Relaxed surfaces of Sr2NbGaO6 (Fm-3m)

Miller indices refer to the conventional cell with roughly a = 7.9 Å. A slab's termination, or an adsorbate's site, needn't be the most stable one. Unless it was free, the lattice is the bulk crystal's, which may come from another functional.

A (311) slab (10 Ga, 10 Nb, 60 O and 20 Sr atoms), relaxed in r2SCAN with the first 38 atoms held:
100
Lattice="9.6669 0 0 3.2223 10.6871 0 0 0 27.2991" pbc="T T F"
Sr 4.833 1.457 11.865
O 9.665 1.456 11.864
O 5.638 4.129 11.867
O 10.471 4.131 11.864
Sr 6.445 6.801 11.865
O 11.276 6.8 11.864
O 7.249 9.473 11.867
O 12.083 9.475 11.864
Nb 1.611 2.429 12.46
Nb 3.222 7.772 12.46
O 2.418 0.726 13.055
O 7.251 0.728 13.052
O 3.224 3.402 13.055
Sr 8.056 3.4 13.055
O 4.029 6.07 13.055
O 8.862 6.072 13.052
O 4.835 8.745 13.055
Sr 9.667 8.744 13.055
Ga 4.833 4.372 13.65
Ga 6.445 9.716 13.65
Sr 0 0 14.244
O 5.638 2.674 14.244
O 10.471 2.672 14.247
Sr 1.611 5.344 14.244
O 6.443 5.342 14.244
O 7.249 8.018 14.244
O 12.083 8.016 14.247
O 8.054 10.686 14.244
Nb 6.445 0.972 14.839
Nb 8.056 6.315 14.839
Sr 3.222 1.943 15.434
O 8.058 1.944 15.435
O 4.029 4.615 15.432
O 8.862 4.613 15.435
Sr 4.833 7.287 15.434
O 9.669 7.288 15.435
O 5.64 9.958 15.432
O 10.473 9.956 15.435
O 8.663 0.37 6.73
Nb 0.369 0.212 7.865
O 1.756 1.589 7.956
O 4.175 9.206 8.256
Sr 6.705 1.001 8.377
O 7.474 3.545 8.446
O 3.356 6.481 8.431
O 9.093 8.703 8.373
Sr 8.137 6.22 8.527
Ga 3.272 1.802 9.033
Ga 4.828 7.334 8.968
O 4.713 2.938 9.26
Sr 11.318 7.894 9.327
O 6.494 8.175 9.346
O 4.117 0.219 9.351
O 9.057 0.528 9.422
O 5.788 5.634 9.48
O 10.323 5.556 9.476
Sr 9.635 3.127 9.658
Nb 8.145 9.151 9.919
Nb 6.413 3.896 10
Sr 3.185 4.981 10.396
O 2.364 2.2 10.598
O 9.741 10.172 10.569
O 7.129 2.096 10.677
O 4.135 7.641 10.736
O 8.011 4.78 10.778
O 8.763 7.495 10.764
Sr 4.94 10.087 10.863
Ga 8.037 0.48 11.311
Ga 9.669 5.822 11.264
Ga 9.665 2.922 16.036
Ga 11.296 8.264 15.988
Sr 7.949 9.344 16.436
O 0.903 1.249 16.535
O 1.656 3.964 16.521
O 5.532 1.103 16.563
O 2.538 6.648 16.622
O 7.303 6.544 16.701
O 3.148 9.259 16.731
Sr 6.482 3.763 16.903
Nb 3.254 4.848 17.299
Nb 4.744 10.28 17.38
Sr 9.699 5.617 17.641
O 3.879 3.11 17.819
O 9.011 3.188 17.823
O 10.276 8.216 17.877
O 5.55 8.525 17.948
O 3.173 0.569 17.953
Sr 8.015 0.85 17.972
O 4.954 5.806 18.039
Ga 4.839 1.41 18.331
Ga 6.395 6.942 18.266
Sr 1.53 2.524 18.773
O 0.574 0.041 18.926
O 6.31 2.263 18.868
O 2.193 5.199 18.853
Sr 2.962 7.743 18.922
O 8.715 10.225 19.043
O 7.911 7.155 19.343
Nb 9.297 8.532 19.434
O 10.671 8.374 20.569

A (311) slab (5 Ga, 5 Nb, 30 O and 10 Sr atoms), relaxed in r2SCAN with the first 20 atoms held:
50
Lattice="5.5812 0 0 -2.7906 9.2553 0 0 0 26.7049" pbc="T T F"
Nb 0 0 11.27
O 1.397 1.264 11.865
O 4.184 1.264 11.865
O 0 5.891 11.862
Sr 2.791 5.89 11.865
Ga 2.791 2.524 12.46
O 1.397 3.785 13.054
O 4.184 3.785 13.054
Sr 0 8.414 13.055
O 2.791 8.413 13.057
Nb 0 5.048 13.65
Sr 0 1.683 14.244
O 2.791 1.684 14.242
O -1.397 6.312 14.245
O 1.397 6.312 14.245
Ga 2.791 7.573 14.839
O 0 4.206 15.437
Sr 2.791 4.207 15.434
O -1.397 8.833 15.434
O 1.397 8.833 15.434
Ga 0 1.9 7.804
O 1.45 2.914 8.289
O 4.131 2.914 8.289
O 0 7.839 8.356
Sr 2.791 7.571 8.461
Nb 2.791 4.124 9.003
O 0 0.73 9.304
O -1.46 5.485 9.348
O 1.46 5.485 9.348
Sr 2.791 0.689 9.483
Ga 0 6.768 9.902
O 2.791 3.41 10.696
O -1.427 7.983 10.671
O 1.427 7.983 10.671
Sr 0 3.45 10.826
Nb 2.791 0.833 16.087
O 1.393 2.152 16.534
O 4.188 2.152 16.534
O 2.791 6.591 16.516
Sr 0 6.752 16.839
Ga 0 3.307 17.401
O 2.791 0.218 17.86
O 1.461 4.481 17.938
O 4.121 4.481 17.938
Sr 2.791 9.239 17.965
Nb 2.791 6.013 18.317
Sr 2.791 2.493 18.831
O 0 2.163 18.933
O -1.451 7.12 18.877
O 1.451 7.12 18.877

A (100) slab (3 Ga, 3 Nb, 18 O and 6 Sr atoms), relaxed in r2SCAN with the first 10 atoms held:
30
Lattice="5.5812 0 0 0 5.5812 0 0 0 25.2687" pbc="T T F"
Sr 2.791 0 11.649
Sr 0 2.791 11.649
O 2.791 2.791 11.646
O 0 0 11.652
Ga 0 0 13.622
O 1.393 1.393 13.622
O 4.188 1.393 13.622
Nb 2.791 2.791 13.622
O 1.393 4.188 13.622
O 4.188 4.188 13.622
O 0 0 7.686
O 2.791 2.791 7.651
Sr 2.791 0 7.879
Sr 0 2.791 7.879
Ga 2.791 2.791 9.586
Nb 0 0 9.659
O 1.395 1.395 9.673
O 4.187 1.395 9.673
O 1.395 4.187 9.673
O 4.187 4.187 9.673
O 0 0 15.618
O 2.791 2.791 15.598
Sr 2.791 0 15.707
Sr 0 2.791 15.707
Nb 0 0 17.493
Ga 2.791 2.791 17.497
O 1.39 1.39 17.576
O 4.191 1.39 17.576
O 1.39 4.191 17.576
O 4.191 4.191 17.576

A (110) slab (4 Ga, 4 Nb, 24 O and 8 Sr atoms), relaxed in r2SCAN with the first 16 atoms held:
40
Lattice="5.5812 0 0 0 7.893 0 0 0 26.5659" pbc="T T F"
Ga 2.791 0 11.888
Sr 0 1.973 11.888
O 2.791 1.971 11.888
Nb 2.791 3.946 11.888
Sr 0 5.92 11.888
O 2.791 5.922 11.888
O 1.397 0 13.281
O 4.184 0 13.281
O 1.393 3.946 13.285
O 4.188 3.946 13.285
Nb 0 0 14.678
O 0 1.976 14.678
Sr 2.791 1.973 14.678
Ga 0 3.946 14.678
O 0 5.917 14.678
Sr 2.791 5.92 14.678
O 1.473 0 7.812
O 4.109 0 7.812
Nb 0 0 8.844
O 0 2.147 8.937
O 0 5.746 8.937
Sr 2.791 1.707 9.123
Sr 2.791 6.186 9.123
Ga 0 3.946 9.305
O 1.452 3.946 10.438
O 4.129 3.946 10.438
O 1.376 0 10.518
O 4.205 0 10.518
O 1.415 3.946 16.047
O 4.166 3.946 16.047
O 1.338 0 16.128
O 4.243 0 16.128
Ga 2.791 0 17.261
Sr 0 2.24 17.443
Sr 0 5.653 17.443
O 2.791 1.8 17.629
O 2.791 6.093 17.629
Nb 2.791 3.946 17.722
O 1.318 3.946 18.754
O 4.263 3.946 18.754

A (210) slab (6 Ga, 6 Nb, 36 O and 12 Sr atoms), relaxed in r2SCAN with the first 30 atoms held:
60
Lattice="7.893 0 0 -3.9465 8.8246 0 0 0 26.8754" pbc="T T F"
Ga 0 3.53 11.232
O 1.971 3.53 11.232
Nb 3.946 3.53 11.232
O 5.922 3.53 11.232
O 0 7.943 11.23
O 3.946 7.941 11.234
Sr 1.973 0.882 12.115
Sr 5.92 0.882 12.115
O 0 5.292 12.113
O 3.946 5.297 12.116
O 0 2.649 12.995
O 3.946 2.646 12.999
O -1.976 7.06 12.997
Nb 0 7.06 12.997
O 1.976 7.06 12.997
Ga 3.946 7.06 12.997
O 3.946 0.002 13.881
Sr -1.973 4.412 13.879
Sr 1.973 4.412 13.879
O 3.946 8.822 13.878
Nb 0 1.765 14.762
O 1.976 1.765 14.762
Ga 3.946 1.765 14.762
O 5.917 1.765 14.762
O 0 6.176 14.764
O 3.946 6.178 14.76
O 0 3.532 15.646
O 3.946 3.528 15.643
Sr -1.973 7.942 15.644
Sr 1.973 7.942 15.644
O 0 1.19 7.873
O 3.946 7.019 8.701
Sr 1.765 2.701 8.839
Sr 6.128 2.701 8.839
Nb 3.946 8.746 9.246
O -1.804 8.768 9.276
O 1.804 8.768 9.276
O 3.946 4.229 9.439
O 0 4.364 9.429
Ga 3.946 0.057 9.655
O 3.946 1.751 10.326
Sr -2.087 6.135 10.321
Sr 2.087 6.135 10.321
O 0 1.695 10.459
Ga 0 5.339 16.424
O 0 1.023 16.578
O -1.913 5.183 16.555
O 1.913 5.183 16.555
O 3.946 0.976 16.66
Nb 3.946 5.25 16.71
Sr 2.115 2.612 17.246
Sr 5.778 2.612 17.246
O 3.946 7.103 17.306
O 0 6.981 17.431
Ga 3.946 8.734 18.108
O 3.946 4.112 18.155
O 1.874 0.24 18.316
O 6.019 0.24 18.316
Nb 0 8.557 18.434
O 0 8.324 20.131
